Relaxed point defects in CdBeS2 (I-42d)

Each is one defect in a periodic cell, named by the atoms that it adds and removes. Nearby atoms may have rearranged, and its site needn't be the most stable one. Unless it was free, the lattice is the bulk crystal's, which may come from another functional.

One S vacancy (Be12Cd12S23, charge +2), relaxed in r2SCAN:
47
Lattice="2.7351 -8.2052 -5.0925 2.7351 8.2052 -5.0925 8.2052 -2.7351 5.0925" pbc="T T T"
Cd 5.48 -2.746 -7.709
Be 8.453 -0.364 -7.288
Cd 5.185 2.983 -7.337
S 4.084 -4.448 -6.364
S 4.134 0.984 -6.381
S 6.831 -1.076 -6.345
Be 5.729 -5.116 -5.427
Cd 2.752 -2.68 -5.108
Be 5.497 0.006 -5.065
Be 10.944 0 -5.063
Cd 8.202 2.728 -5.057
Be 5.465 5.47 -5.066
Cd 8.233 -2.791 -5.009
S 6.448 -4.171 -3.788
S 11.906 -4.147 -3.783
S 4.463 -1.356 -3.829
S 9.938 -1.36 -3.813
S 6.507 1.361 -3.82
S 4.46 4.081 -3.849
Cd 8.254 -5.495 -2.563
Be 5.459 -2.708 -2.569
Cd 2.741 0.017 -2.588
Be 5.507 2.735 -2.577
Be 10.916 -2.729 -2.546
Cd 8.216 0.003 -2.535
S 9.58 -9.195 -1.266
S 6.847 -7.182 -1.256
S 4.131 -3.731 -1.251
S 9.554 -3.745 -1.288
S 1.402 -1.706 -1.287
S 6.828 -1.722 -1.295
S 4.122 1.722 -1.304
S 9.593 1.725 -1.279
S 6.848 3.767 -1.289
Cd 10.644 5.234 -0.277
Be 8.184 -2.74 -0.025
Cd 5.51 0.011 -0.017
Cd 10.901 -0.033 0.011
Be 8.193 2.705 -0.021
S 9.211 -6.777 1.224
S 3.706 -1.286 1.249
S 7.17 -4.083 1.27
S 9.206 -1.389 1.265
S 7.202 1.346 1.261
Be 8.186 -5.453 2.52
Cd 5.436 -2.705 2.492
Be 8.22 -0.023 2.511

One S vacancy (Be12Cd12S23, charge -2), relaxed in r2SCAN:
47
Lattice="2.7351 -8.2052 -5.0925 2.7351 8.2052 -5.0925 8.2052 -2.7351 5.0925" pbc="T T T"
Cd 6.239 0.049 -9.39
Cd 5.468 -2.564 -7.859
Be 8.044 -0.292 -7.616
S 4.096 -4.253 -6.563
S 4.219 1.012 -6.496
S 6.828 -1.18 -6.182
Cd 2.82 2.656 -5.238
Be 5.279 -5.18 -5.119
Be 5.397 -0.023 -5.104
Cd 8.131 2.71 -5.111
Cd 8.304 -2.81 -4.964
S 11.875 -4.014 -3.959
S 4.423 4.073 -3.851
S 6.462 -4.061 -3.787
S 4.374 -1.343 -3.78
S 9.936 -1.308 -3.795
S 6.409 1.349 -3.781
Cd 3.461 -5.5 -3.405
Be 10.984 -2.728 -2.566
Be 10.95 2.716 -2.554
Cd 8.142 -5.498 -2.505
Be 5.415 -2.719 -2.501
Cd 2.619 0.014 -2.5
Cd 8.172 0.007 -2.542
Be 5.372 2.73 -2.519
S 6.704 -7.258 -1.353
S 4.065 -3.816 -1.329
S 9.534 -3.727 -1.296
S 9.558 1.702 -1.262
S 6.808 3.723 -1.308
S 9.683 -9.221 -1.169
S 1.337 -1.722 -1.236
S 6.779 -1.681 -1.241
S 3.931 1.771 -1.178
Be 2.731 -2.802 -0.065
Be 8.234 -8.182 -0.037
Cd 10.88 -5.474 0.017
Be 8.174 -2.731 0.001
Cd 5.339 0.015 0.034
Be 8.168 2.739 0
S 9.204 -1.327 1.225
S 9.197 -6.859 1.284
S 7.167 -4.128 1.255
S 3.765 -1.496 1.323
S 7.109 1.361 1.255
Be 8.156 0.018 2.55
Cd 5.597 -2.712 2.68

One S vacancy (Be12Cd12S23, charge +1, atomic moments summing to 0.4 μB), relaxed in r2SCAN:
47
Lattice="2.7351 -8.2052 -5.0925 2.7351 8.2052 -5.0925 8.2052 -2.7351 5.0925" pbc="T T T"
Cd 5.449 -2.723 -7.746
Be 8.43 -0.371 -7.336
S 4.074 -4.421 -6.382
S 4.121 0.988 -6.382
S 6.822 -1.082 -6.344
Be 5.687 -5.136 -5.415
Be 5.459 0.001 -5.072
Cd 8.149 2.77 -5.093
Be 5.421 5.445 -5.133
Cd 8.236 -2.781 -5.015
Cd 2.803 -7.988 -4.864
S 6.438 -4.16 -3.803
S 11.943 -4.071 -3.845
S 4.431 -1.357 -3.814
S 9.932 -1.351 -3.809
S 6.491 1.352 -3.818
S 4.452 4.086 -3.839
Cd 2.786 -5.655 -2.756
Cd 8.228 -5.504 -2.56
Cd 2.674 -0.013 -2.561
Be 5.485 2.73 -2.576
Be 5.402 -2.743 -2.55
Be 10.929 -2.749 -2.544
Cd 8.203 -0.003 -2.522
Be 10.929 2.776 -2.507
S 4.013 -3.822 -1.368
S 9.582 -9.188 -1.256
S 6.813 -7.187 -1.263
S 9.539 -3.751 -1.295
S 6.793 -1.737 -1.292
S 4.093 1.711 -1.301
S 9.574 1.725 -1.271
S 6.832 3.761 -1.288
S 1.303 -1.613 -1.169
Be 8.217 -8.167 0.029
Cd 10.906 -5.434 0.02
Be 8.174 -2.739 -0.022
Cd 5.491 0.007 0.002
Cd 10.952 -0.016 -0.044
Be 8.214 2.747 -0.026
S 9.209 -1.363 1.238
S 9.23 -6.815 1.309
S 7.176 -4.112 1.253
S 3.739 -1.363 1.255
S 7.202 1.371 1.253
Be 8.199 -0.017 2.512
Cd 5.52 -2.734 2.568

One interstitial S atom (Be12Cd12S25, charge -2), loosely relaxed in r2SCAN:
49
Lattice="2.7351 -8.2052 -5.0925 2.7351 8.2052 -5.0925 8.2052 -2.7351 5.0925" pbc="T T T"
Cd 5.855 -2.421 -7.769
S 4.168 1.101 -6.453
S 6.992 -0.961 -6.234
S 3.584 -4.84 -5.472
Cd 8.089 2.713 -5.219
Cd 8.302 -2.826 -5.087
Be 10.907 -0.009 -5.086
Be 5.469 0.076 -5.134
Cd 2.782 2.736 -5.124
Be 5.438 -5.528 -4.981
S 4.701 4.193 -4.034
S 4.442 -1.285 -3.892
S 6.494 -4.088 -3.843
S 11.989 -3.951 -3.83
S 9.873 -1.32 -3.786
S 6.456 1.396 -3.828
S 4.598 -7.051 -3.725
S 1.717 3.881 -3.094
Cd 2.772 -5.407 -2.894
Be 5.471 -2.687 -2.654
Cd 2.659 0.076 -2.654
Cd 8.179 -5.451 -2.561
Be 10.961 -2.664 -2.566
Be 10.827 2.764 -2.571
Be 5.465 2.882 -2.623
Be 5.621 -8.311 -2.526
Cd 8.171 0.059 -2.524
Cd 8.111 5.353 -2.546
S 4.115 -3.733 -1.476
S 1.358 -1.68 -1.357
S 3.976 1.837 -1.396
S 9.416 -9.323 -1.312
S 6.863 -7.186 -1.279
S 9.532 -3.702 -1.347
S 6.774 -1.688 -1.339
S 9.536 1.747 -1.284
S 6.778 3.695 -1.289
Be 2.855 -2.675 -0.166
Cd 5.395 0.132 -0.158
Be 8.073 -2.808 -0.057
Cd 0.038 0.081 -0.072
Cd 10.868 -5.341 -0.035
Be 8.808 2.261 0.659
S 7.049 -4.165 1.178
S 9.041 -1.535 1.181
S 3.86 -1.369 1.169
S 9.053 -6.749 1.259
S 7.037 1.303 1.312
Be 8.225 0.023 2.629

One interstitial S atom (Be12Cd12S25, charge -1, atomic moments summing to 0.7 μB), loosely relaxed in r2SCAN:
49
Lattice="2.7351 -8.2052 -5.0925 2.7351 8.2052 -5.0925 8.2052 -2.7351 5.0925" pbc="T T T"
Cd 5.922 -2.297 -7.919
S 4.135 1.035 -6.398
S 6.988 -0.926 -6.249
S 3.652 -4.753 -5.786
Cd 8.113 2.711 -5.151
Cd 8.291 -2.806 -5.12
Be 5.474 0.044 -5.104
Be 10.903 -0.021 -5.101
Cd 2.778 2.694 -5.097
Be 5.428 -5.504 -5.03
S 4.686 4.167 -4.05
S 6.479 -4.081 -3.88
S 11.976 -3.942 -3.857
S 4.441 -1.316 -3.87
S 4.494 -6.932 -3.757
S 9.872 -1.322 -3.788
S 6.459 1.378 -3.805
S 1.791 3.932 -2.988
Cd 2.731 -5.446 -2.659
Cd 8.172 -5.437 -2.593
Be 5.482 -2.707 -2.646
Be 10.939 -2.683 -2.562
Cd 2.674 0.072 -2.641
Be 5.462 2.866 -2.611
Cd 8.07 5.349 -2.586
Be 5.57 -8.211 -2.53
Cd 8.183 0.051 -2.497
Be 10.88 2.727 -2.536
S 4.143 -3.733 -1.425
S 3.985 1.824 -1.385
S 9.398 -9.329 -1.344
S 6.868 -7.149 -1.281
S 9.532 -3.729 -1.338
S 1.373 -1.684 -1.349
S 6.787 -1.713 -1.329
S 6.778 3.694 -1.296
S 9.575 1.714 -1.219
Be 2.857 -2.667 -0.154
Cd 5.403 0.102 -0.179
Be 8.087 -2.822 -0.053
Cd 10.842 -5.344 0.035
Be 8.805 2.274 0.701
S 7.097 -4.181 1.225
S 9.063 -1.513 1.17
S 3.804 -1.314 1.18
S 9.138 -6.826 1.283
S 7.048 1.299 1.29
Be 8.104 -0.075 2.511
Cd 8.22 -2.651 4.97

One interstitial Cd atom (Be12Cd13S24, charge +2), loosely relaxed in r2SCAN:
49
Lattice="2.7351 -8.2052 -5.0925 2.7351 8.2052 -5.0925 8.2052 -2.7351 5.0925" pbc="T T T"
Cd 5.487 -2.703 -7.569
Be 8.207 0.013 -7.591
S 4.107 1.043 -6.377
S 4.131 -4.439 -6.334
S 6.865 -0.991 -6.299
Cd 8.222 -2.83 -5.173
Cd 2.774 -8.191 -5.055
Be 5.468 -5.464 -5.065
Cd 2.734 -2.743 -5.089
Be 5.43 0.018 -5.129
Cd 2.99 2.741 -4.974
S 10 -1.448 -3.892
S 6.416 1.459 -3.882
S 4.495 -6.84 -3.795
S 6.482 -4.074 -3.823
S 4.454 -1.348 -3.849
S 12.008 -4.049 -3.731
S 4.535 4.181 -3.707
Cd 8.077 -0.155 -3.302
Cd 2.772 -5.47 -2.565
Be 5.396 -2.742 -2.622
Be 10.948 -2.733 -2.493
Cd 2.837 -0.041 -2.454
Be 5.517 2.771 -2.475
Cd 8.113 -5.39 -2.442
S 4.095 -3.719 -1.287
S 1.396 -1.699 -1.251
S 4.12 1.764 -1.253
S 6.933 3.721 -1.253
S 9.614 -9.219 -1.247
S 6.85 -7.185 -1.232
S 9.576 -3.739 -1.245
S 6.772 -1.764 -1.22
S 9.725 1.817 -1.147
Cd 8.233 0.035 -0.526
Be 8.261 -8.194 -0.013
Cd 5.48 -5.404 -0.038
Be 2.76 -2.713 0.018
Be 8.207 -2.837 0.051
Cd 5.281 0.054 0.135
Be 8.289 2.86 0.093
S 9.248 -6.85 1.282
S 7.2 -4.133 1.311
S 9.275 -1.387 1.345
S 3.74 -1.4 1.369
S 7.184 1.429 1.372
Be 8.307 -5.455 2.508
Cd 5.524 -2.723 2.586
Be 8.236 0.012 2.646

One interstitial Cd atom (Be12Cd13S24, charge +1, atomic moments summing to 0.6 μB), loosely relaxed in r2SCAN:
49
Lattice="2.7351 -8.2052 -5.0925 2.7351 8.2052 -5.0925 8.2052 -2.7351 5.0925" pbc="T T T"
Cd 5.503 -0.016 -10.155
Cd 5.458 2.699 -7.666
Cd 5.469 -2.706 -7.592
Be 8.209 0.015 -7.602
S 4.054 1.032 -6.375
S 4.129 -4.444 -6.336
S 6.855 -0.992 -6.322
Cd 8.199 -2.853 -5.204
Be 5.474 -5.471 -5.07
Be 5.414 0.005 -5.148
Cd 2.999 2.749 -4.936
S 9.979 -1.477 -3.974
S 6.367 1.483 -3.968
S 4.471 -1.376 -3.852
S 4.484 -6.841 -3.801
S 6.479 -4.093 -3.822
S 11.982 -4.008 -3.683
S 4.555 4.203 -3.679
Cd 8.056 -0.139 -3.262
Be 5.396 -2.785 -2.56
Cd 8.143 -5.414 -2.481
Be 10.885 -2.698 -2.502
Cd 2.867 0.021 -2.528
Be 5.537 2.758 -2.499
S 4.038 -3.778 -1.294
S 1.489 -1.627 -1.272
S 4.145 1.766 -1.253
S 6.957 3.694 -1.259
S 9.627 -9.214 -1.247
S 6.85 -7.179 -1.243
S 9.545 -3.739 -1.237
S 6.657 -1.902 -1.12
S 9.925 1.994 -0.914
Cd 8.304 0.096 -0.673
Be 8.245 -8.203 -0.018
Cd 10.919 -5.481 0.016
Cd 5.491 -5.397 -0.026
Be 2.777 -2.703 0.024
Be 8.155 -2.846 0.063
Cd 5.353 0.01 0.068
Be 8.31 2.878 0.128
S 9.213 -6.848 1.3
S 9.239 -1.374 1.311
S 7.203 1.41 1.349
S 7.203 -4.159 1.362
S 3.761 -1.378 1.363
Be 8.317 -5.436 2.598
Cd 5.52 -2.717 2.593
Be 8.239 0.007 2.624

S in place of one Cd atom (Be12Cd11S25, charge +4), loosely relaxed in r2SCAN:
48
Lattice="2.7351 -8.2052 -5.0925 2.7351 8.2052 -5.0925 8.2052 -2.7351 5.0925" pbc="T T T"
Be 8.204 -0.391 -7.691
Cd 5.369 2.669 -7.618
Cd 5.579 -2.807 -7.547
S 4.023 -4.43 -6.358
S 6.904 -1.084 -6.263
S 4.131 1.005 -6.281
Be 5.604 -5.232 -5.357
Cd 2.758 -2.66 -5.066
S 2.832 7.983 -5.113
Cd 8.214 -2.831 -4.985
Be 5.494 -0.019 -5.048
Be 5.467 5.372 -5.033
Cd 7.979 3.008 -4.866
Be 10.911 0.07 -4.764
S 4.117 -7.321 -3.971
S 12.285 -4.034 -3.957
S 6.363 -4.196 -3.764
S 9.936 -1.4 -3.756
S 4.433 -1.324 -3.76
S 6.533 1.334 -3.802
S 4.457 4.041 -3.812
Cd 8.278 -5.34 -2.623
Cd 2.741 0.122 -2.589
Be 10.833 2.724 -2.553
Be 5.414 -2.715 -2.537
Cd 8.179 -0.06 -2.501
Be 5.507 2.712 -2.549
Be 10.955 -2.593 -2.426
S 9.027 -8.745 -1.523
S 7.285 -7.522 -1.53
S 3.967 -3.756 -1.374
S 9.621 -3.721 -1.283
S 6.8 -1.759 -1.264
S 4.129 1.739 -1.263
S 9.601 1.664 -1.309
S 6.865 3.788 -1.296
S 1.283 -1.629 -1.113
Be 8.284 2.752 -0.189
Be 8.198 -2.705 -0.028
Cd 5.552 0.046 -0.026
Cd 10.892 -0.036 0.064
S 3.808 -1.457 1.151
S 7.278 1.557 1.178
S 9.264 -6.741 1.346
S 7.207 -4.1 1.251
S 9.113 -1.355 1.338
Be 8.193 0.195 2.407
Cd 5.488 -2.759 2.524

S in place of one Cd atom (Be12Cd11S25, charge +2), loosely relaxed in r2SCAN:
48
Lattice="2.7351 -8.2052 -5.0925 2.7351 8.2052 -5.0925 8.2052 -2.7351 5.0925" pbc="T T T"
Cd 5.507 -2.76 -7.622
Be 8.23 -0.202 -7.554
Cd 5.334 2.752 -7.636
S 4.08 -4.437 -6.369
S 4.109 1.001 -6.364
S 6.826 -1.082 -6.305
Be 5.566 -5.315 -5.29
Be 5.472 -0.002 -5.076
Cd 8.156 2.765 -5.081
Cd 8.204 -2.797 -5.022
Be 5.559 5.431 -4.966
S 4.237 -7.16 -3.983
S 6.396 -4.175 -3.788
S 12.016 -4.113 -3.829
S 4.423 -1.365 -3.815
S 9.926 -1.35 -3.84
S 6.483 1.361 -3.813
S 4.453 4.082 -3.816
Be 10.953 -2.685 -2.574
Cd 8.19 -0.019 -2.557
Cd 2.788 0.109 -2.626
Be 5.503 2.733 -2.554
Be 10.804 2.727 -2.618
Cd 8.194 -5.486 -2.544
Be 5.422 -2.731 -2.544
Cd 8.281 5.481 -2.436
S 9.518 -9.079 -1.291
S 6.75 -7.163 -1.318
S 4.018 -3.756 -1.314
S 9.571 -3.738 -1.336
S 6.813 -1.729 -1.286
S 9.584 1.716 -1.292
S 6.843 3.764 -1.275
S 4.141 1.714 -1.248
S 1.402 -1.595 -1.1
S 0.262 -0.102 -0.052
Be 8.23 2.749 -0.077
Be 8.143 -8.147 -0.013
Cd 10.923 -5.424 -0.032
Be 8.205 -2.726 -0.039
Cd 5.536 0.006 0.04
Cd 10.929 -0.011 -0.005
S 9.193 -6.758 1.26
S 7.169 -4.071 1.255
S 3.829 -1.402 1.321
S 9.2 -1.364 1.267
S 7.244 1.442 1.281
Be 8.206 0.028 2.528

S in place of one Cd atom (Be12Cd11S25, charge +3, atomic moments summing to 0.7 μB), relaxed in r2SCAN:
48
Lattice="2.7351 -8.2052 -5.0925 2.7351 8.2052 -5.0925 8.2052 -2.7351 5.0925" pbc="T T T"
Be 8.301 -0.287 -7.692
Cd 5.481 -2.757 -7.618
Cd 5.444 2.635 -7.627
S 4.032 -4.484 -6.372
S 6.898 -1.04 -6.366
S 4.112 0.989 -6.344
Be 5.473 -5.478 -5.241
Cd 2.749 -2.728 -5.095
Be 5.503 -0.017 -5.121
Cd 8.147 -2.79 -5.038
Be 5.471 5.415 -5.041
Cd 7.972 3.038 -4.839
Be 10.902 0.041 -4.7
S 4.469 -7.059 -3.96
S 6.37 -4.221 -3.797
S 11.923 -4.151 -3.768
S 4.469 -1.368 -3.846
S 6.511 1.346 -3.826
S 4.426 4.083 -3.831
S 9.865 -1.398 -3.726
Cd 2.79 0.108 -2.707
Cd 8.277 -5.341 -2.636
Be 5.434 -2.744 -2.574
Be 5.464 2.733 -2.57
Be 10.945 -2.729 -2.505
Cd 8.175 0.005 -2.469
Be 10.822 2.743 -2.535
Cd 8.234 5.423 -2.461
S 7.313 -7.53 -1.489
S 9.044 -8.768 -1.443
S 3.985 -3.744 -1.369
S 6.81 -1.77 -1.302
S 4.118 1.714 -1.313
S 9.584 1.741 -1.257
S 6.806 3.77 -1.279
S 9.586 -3.748 -1.238
S 1.412 -1.506 -1.12
Cd 5.492 -0.007 -0.084
Be 8.214 2.781 -0.078
Be 8.191 -2.703 -0.031
S 0.411 -0.054 0.003
Cd 10.911 -0.027 0
S 3.848 -1.486 1.202
S 7.19 1.451 1.17
S 7.201 -4.078 1.283
S 9.129 -1.344 1.293
S 9.26 -6.755 1.404
Be 8.186 0.161 2.423

S in place of one Cd atom (Be12Cd11S25, charge +1, atomic moments summing to 0.7 μB), loosely relaxed in r2SCAN:
48
Lattice="2.7351 -8.2052 -5.0925 2.7351 8.2052 -5.0925 8.2052 -2.7351 5.0925" pbc="T T T"
Cd 5.438 -2.699 -7.697
Cd 5.386 2.695 -7.682
Be 8.249 -0.128 -7.59
S 4.101 -4.445 -6.394
S 6.824 -1.046 -6.371
S 4.091 0.998 -6.385
Be 5.499 -5.436 -5.228
Cd 8.169 -2.767 -5.066
Be 5.476 -0.003 -5.112
Be 10.875 0.057 -5.082
Cd 8.168 2.775 -5.065
Be 5.564 5.421 -4.978
S 4.463 -7.009 -3.983
S 4.45 -1.384 -3.855
S 6.415 -4.174 -3.815
S 11.867 -4.127 -3.813
S 9.881 -1.34 -3.826
S 6.475 1.367 -3.827
S 4.436 4.097 -3.821
Cd 2.811 0.104 -2.689
Cd 8.203 -5.475 -2.557
Be 5.437 -2.752 -2.564
Be 10.903 -2.724 -2.579
Be 5.477 2.74 -2.563
Be 10.814 2.741 -2.582
Cd 8.177 0.008 -2.535
Cd 8.294 5.489 -2.351
S 6.769 -7.144 -1.289
S 4.034 -3.778 -1.325
S 9.542 -3.742 -1.287
S 6.807 -1.739 -1.294
S 4.138 1.708 -1.284
S 9.568 1.742 -1.259
S 6.812 3.754 -1.273
S 9.529 -9.091 -1.212
S 1.515 -1.583 -1.135
Cd 10.928 -5.46 -0.048
Be 8.184 -2.729 -0.015
S 0.493 -0.074 -0.04
Cd 5.48 -0.028 0.013
Cd 10.925 -0.008 -0.016
Be 8.166 2.743 -0.012
S 9.197 -6.76 1.299
S 7.158 -4.061 1.296
S 3.84 -1.429 1.346
S 9.186 -1.357 1.268
S 7.176 1.368 1.269
Be 8.169 0.014 2.565

S in place of one Be atom (Be11Cd12S25, charge +4), relaxed in r2SCAN:
48
Lattice="2.7351 -8.2052 -5.0925 2.7351 8.2052 -5.0925 8.2052 -2.7351 5.0925" pbc="T T T"
Cd 5.358 -2.982 -7.947
S 4.094 1.019 -6.687
S 6.768 -1.118 -6.645
S 4.092 -4.463 -6.383
S 4.927 -0.623 -5.768
Be 5.423 -5.457 -5.079
Cd 8.173 -2.812 -5.091
Be 10.912 -0.058 -5.135
Be 5.445 5.462 -5.041
S 4.412 -6.848 -3.912
S 11.895 -4.158 -3.881
S 9.842 -1.401 -3.9
S 4.496 3.969 -3.882
S 6.382 -4.015 -3.826
S 5.218 -0.236 -3.793
S 6.514 1.315 -3.544
Be 5.512 -8.05 -2.664
Cd 2.902 -5.284 -2.739
Be 10.793 -2.839 -2.725
Cd 8.148 -5.459 -2.648
Be 10.931 2.713 -2.523
Cd 8.21 5.46 -2.509
Be 5.398 2.777 -2.418
Cd 8.364 -0.128 -2.345
Cd 2.518 0.182 -2.257
Be 5.711 -3.048 -2.183
S 9.567 -9.232 -1.277
S 6.813 -7.193 -1.298
S 9.528 -3.734 -1.296
S 1.406 -1.776 -1.281
S 6.829 3.737 -1.281
S 4.115 -3.779 -1.184
S 6.819 -1.721 -1.154
S 4.106 1.731 -1.162
S 9.596 1.707 -1.231
Cd 10.568 -5.732 -0.328
Cd 5.58 -5.477 -0.018
Cd 10.913 -0.039 0.034
Be 8.145 2.669 -0.019
Cd 10.873 5.398 -0.047
Be 8.193 -2.78 0.068
Cd 5.396 -0.052 0.144
S 9.135 -6.923 1.316
S 7.191 -4.127 1.332
S 9.217 -1.384 1.261
S 7.151 1.34 1.284
S 3.652 -1.423 1.389
Be 8.17 -0.027 2.532

S in place of one Be atom (Be11Cd12S25, charge -2), loosely relaxed in r2SCAN:
48
Lattice="2.7351 -8.2052 -5.0925 2.7351 8.2052 -5.0925 8.2052 -2.7351 5.0925" pbc="T T T"
Cd 5.438 -0.001 -10.123
Cd 5.315 -2.731 -7.576
Cd 5.387 2.692 -7.56
S 7.579 -1.415 -7.163
S 4 1.047 -6.388
S 3.988 -4.459 -6.303
S 6.139 -1.212 -5.589
Be 5.41 -5.422 -5.059
Be 10.899 0.031 -5.098
Be 5.43 5.476 -5.093
Cd 8.138 2.674 -4.954
Cd 8.077 -2.767 -4.884
Cd 2.764 -2.674 -4.938
S 4.421 -6.791 -3.847
S 11.892 -4.042 -3.786
S 9.848 -1.313 -3.841
S 4.377 4.128 -3.826
S 6.397 -4.206 -3.656
S 6.41 1.469 -3.681
S 4.347 -1.419 -3.525
Be 5.733 -8.039 -2.802
Cd 8.127 0.072 -2.608
Cd 8.08 5.541 -2.576
Cd 8.262 -5.419 -2.472
Be 10.885 -2.603 -2.527
Be 10.884 2.75 -2.515
Be 5.486 2.863 -2.517
Be 5.363 -2.804 -2.413
Cd 2.71 0.069 -2.438
S 9.515 -9.23 -1.257
S 6.858 -7.107 -1.274
S 6.902 -1.775 -1.298
S 4.065 1.863 -1.255
S 4.044 -3.851 -1.173
S 9.599 -3.727 -1.209
S 1.306 -1.705 -1.24
S 9.53 1.744 -1.238
S 6.814 3.85 -1.181
Cd 5.643 0.148 -0.288
Be 8.205 -2.734 0.046
Cd 10.936 -0.017 -0.038
Be 8.194 2.79 0.009
S 3.957 -1.234 0.94
S 9.171 -6.817 1.295
S 7.146 -4.072 1.318
S 9.194 -1.343 1.319
S 7.184 1.404 1.284
Be 8.152 -0.004 2.577

S in place of one Be atom (Be11Cd12S25, charge -4), loosely relaxed in r2SCAN:
48
Lattice="2.7351 -8.2052 -5.0925 2.7351 8.2052 -5.0925 8.2052 -2.7351 5.0925" pbc="T T T"
Cd 5.537 2.645 -7.651
Cd 5.479 -2.684 -7.548
S 7.035 -0.79 -6.733
S 3.976 -4.651 -6.603
S 3.895 1.301 -6.513
S 4.432 -1.607 -5.467
Be 5.388 -5.316 -5.225
Cd 8.028 -2.45 -5.232
Be 10.793 0.036 -5.176
Cd 8.226 2.627 -5.073
Cd 13.606 -2.718 -5.008
S 4.516 -6.771 -3.981
S 9.788 -1.258 -3.983
S 6.345 -3.903 -3.918
S 11.912 -4.11 -3.815
S 4.46 4.176 -3.812
S 6.536 1.519 -3.737
Cd 8.157 -5.323 -2.9
Be 5.663 -8.146 -2.76
S 4.762 -0.907 -2.676
Cd 8.124 -0.034 -2.611
Cd 8.165 5.436 -2.596
Be 10.896 2.697 -2.496
Be 5.544 2.848 -2.53
Cd 2.636 0.12 -2.441
Be 5.499 -2.717 -2.321
Be 11.522 -3.37 -1.762
S 6.945 -7.028 -1.476
S 9.49 -9.255 -1.317
S 9.538 -3.968 -1.33
S 9.502 1.73 -1.257
S 4.087 1.992 -1.257
S 4.095 -3.846 -1.235
S 7.111 -1.927 -1.181
S 1.304 -1.726 -1.232
S 6.796 3.884 -1.179
Cd 5.478 -0.042 -0.394
Cd 10.809 -5.797 0.009
Be 8.352 -2.945 0.002
Be 2.74 -2.735 -0.024
Cd 10.908 0.068 0.042
Be 8.175 2.761 0.001
S 3.889 -1.342 1.099
S 7.108 1.293 1.112
S 9.21 -1.456 1.213
S 9.125 -6.917 1.323
S 7.202 -4.162 1.311
Be 8.087 -0.127 2.417

S in place of one Be atom (Be11Cd12S25, charge +3, atomic moments summing to 0.7 μB), loosely relaxed in r2SCAN:
48
Lattice="2.7351 -8.2052 -5.0925 2.7351 8.2052 -5.0925 8.2052 -2.7351 5.0925" pbc="T T T"
Cd 5.401 -2.83 -7.726
S 7.109 -1.272 -6.682
S 4.086 -4.443 -6.349
S 4.169 1.008 -6.238
Be 5.452 -5.424 -5.065
Cd 8.317 -2.848 -5.098
Cd 13.652 -2.725 -5.09
S 5.414 0.034 -4.933
S 11.951 -4.144 -3.868
S 4.472 4.083 -3.867
S 4.463 -6.833 -3.835
S 6.491 -4.039 -3.833
S 9.979 -1.411 -3.815
S 4.307 -1.263 -3.685
S 6.488 1.386 -3.709
Be 10.777 -2.954 -2.697
Be 5.585 -8.138 -2.644
Cd 8.174 -5.478 -2.571
Cd 2.838 -5.393 -2.625
Be 5.576 -2.759 -2.486
Cd 8.329 -0.111 -2.461
Be 5.34 2.815 -2.468
Cd 2.522 0.16 -2.332
S 6.886 3.684 -1.367
S 9.574 -9.22 -1.277
S 6.843 -7.195 -1.253
S 9.555 -3.759 -1.264
S 4.115 -3.697 -1.298
S 1.341 -1.738 -1.251
S 6.843 -1.695 -1.251
S 9.562 1.709 -1.307
S 4.079 1.754 -1.217
Cd 10.82 -5.551 -0.079
Cd 5.568 -5.385 -0.107
Be 8.239 -8.227 -0.016
Be 2.734 -2.708 -0.013
Be 8.194 -2.735 0.012
Cd 5.494 0.037 0.008
Be 8.186 2.682 -0.035
Cd 10.843 0.092 0.11
S 3.784 -1.376 1.238
S 9.211 -6.887 1.323
S 7.211 -4.105 1.275
S 9.177 -1.339 1.264
S 7.178 1.389 1.282
Be 8.206 -5.474 2.541
Cd 5.503 -2.722 2.528
Be 8.165 0.02 2.55

S in place of one Be atom (Be11Cd12S25, charge +1, atomic moments summing to 0.7 μB), loosely relaxed in r2SCAN:
48
Lattice="2.7351 -8.2052 -5.0925 2.7351 8.2052 -5.0925 8.2052 -2.7351 5.0925" pbc="T T T"
Cd 5.436 -2.819 -7.756
S 7.014 -1.13 -6.655
S 4.033 1.101 -6.53
S 4.094 -4.418 -6.354
S 5.193 -0.316 -5.418
Be 5.481 -5.416 -5.093
Cd 8.207 -2.769 -5.083
Cd 13.653 -2.722 -5.078
Cd 8.258 2.703 -5.038
Cd 2.701 2.784 -5.012
S 4.479 -6.819 -3.864
S 9.899 -1.372 -3.854
S 6.47 -4.053 -3.801
S 11.941 -4.103 -3.834
S 4.5 4.066 -3.845
S 6.567 1.416 -3.68
S 4.198 -1.458 -3.492
Be 5.607 -8.142 -2.67
Cd 2.852 -5.357 -2.635
Cd 8.206 -5.444 -2.559
Be 10.852 -2.787 -2.632
Cd 8.236 -0.049 -2.493
Be 10.939 2.727 -2.514
Be 5.487 2.764 -2.508
Be 5.485 -2.775 -2.44
Cd 2.606 0.11 -2.33
S 9.584 -9.209 -1.271
S 6.864 -7.171 -1.289
S 9.591 -3.752 -1.263
S 9.567 1.709 -1.258
S 6.87 3.777 -1.276
S 4.14 -3.794 -1.192
S 1.332 -1.748 -1.203
S 6.868 -1.744 -1.239
S 4.121 1.78 -1.235
Be 8.208 -8.213 -0.024
Cd 10.883 -5.498 0.029
Be 8.227 -2.751 0.02
Be 2.752 -2.736 0.005
Cd 5.518 0.024 -0.048
Be 8.198 2.729 -0.008
S 3.821 -1.359 1.213
S 9.189 -6.875 1.307
S 7.23 -4.109 1.297
S 9.221 -1.352 1.291
S 7.188 1.387 1.275
Cd 5.505 -2.72 2.529
Be 8.193 0.026 2.55
